Relaxed structures: RuAl(110) on BaF2(111) (fluorite structure)

The metal film is strained to fit the substrate, and the learned potential PET-MAD placed it. DFT then relaxed the substrate's upper half and the film's two nearest planes, with the rest of the film rigid.

The substrate's slab alone (12 Ba and 24 F atoms), relaxed in r2SCAN+rVV10:
36
Lattice="4.3568 0 0 0 15.0925 0 0 0 28.4412" pbc="T T F"
F 0.006 2.515 5.5
F 2.184 6.288 5.5
F 0.006 10.062 5.5
F 2.184 13.835 5.5
Ba 2.18 1.257 6.322
Ba 0.002 5.03 6.322
Ba 2.18 8.803 6.322
Ba 0.002 12.577 6.322
F 0.006 0 7.232
F 2.184 3.773 7.232
F 0.006 7.547 7.232
F 2.184 11.32 7.232
F 2.18 1.259 8.972
F 0.002 5.032 8.972
F 2.18 8.805 8.972
F 0.002 12.578 8.972
Ba 0 0 9.886
Ba 2.178 3.773 9.886
Ba 0 7.546 9.886
Ba 2.178 11.319 9.886
F 0.004 2.516 10.798
F 2.182 6.289 10.798
F 0.004 10.063 10.798
F 2.182 13.836 10.798
F 2.184 3.771 12.54
F 0.005 7.544 12.54
F 2.184 11.317 12.54
F 0.005 15.09 12.54
Ba 0.003 2.513 13.449
Ba 2.181 6.286 13.449
Ba 0.003 10.059 13.449
Ba 2.181 13.832 13.449
F 2.184 1.255 14.268
F 0.005 5.028 14.268
F 2.184 8.802 14.268
F 0.005 12.575 14.268

The strained film alone (20 Al and 20 Ru atoms), relaxed in r2SCAN+rVV10:
40
Lattice="4.3568 0 0 0 15.0925 0 0 0 28.4412" pbc="T T F"
Al 1.583 0.626 16.594
Ru 3.761 2.135 16.582
Al 1.583 3.645 16.594
Ru 3.761 5.154 16.582
Al 1.583 6.663 16.594
Ru 3.761 8.172 16.582
Al 1.583 9.682 16.594
Ru 3.761 11.191 16.582
Al 1.583 12.7 16.594
Ru 3.761 14.21 16.582
Al 3.761 0.626 18.639
Ru 1.583 2.135 18.642
Al 3.761 3.644 18.639
Ru 1.583 5.154 18.642
Al 3.761 6.663 18.639
Ru 1.583 8.172 18.642
Al 3.761 9.681 18.639
Ru 1.583 11.191 18.642
Al 3.761 12.7 18.639
Ru 1.583 14.209 18.642
Al 1.582 0.626 20.695
Ru 3.761 2.135 20.695
Al 1.582 3.644 20.695
Ru 3.761 5.153 20.695
Al 1.582 6.663 20.695
Ru 3.761 8.172 20.695
Al 1.582 9.681 20.695
Ru 3.761 11.191 20.695
Al 1.582 12.7 20.695
Ru 3.761 14.209 20.695
Al 3.761 0.626 22.8
Ru 1.582 2.135 22.8
Al 3.761 3.644 22.8
Ru 1.582 5.153 22.8
Al 3.761 6.663 22.8
Ru 1.582 8.172 22.8
Al 3.761 9.681 22.8
Ru 1.582 11.191 22.8
Al 3.761 12.7 22.8
Ru 1.582 14.209 22.8
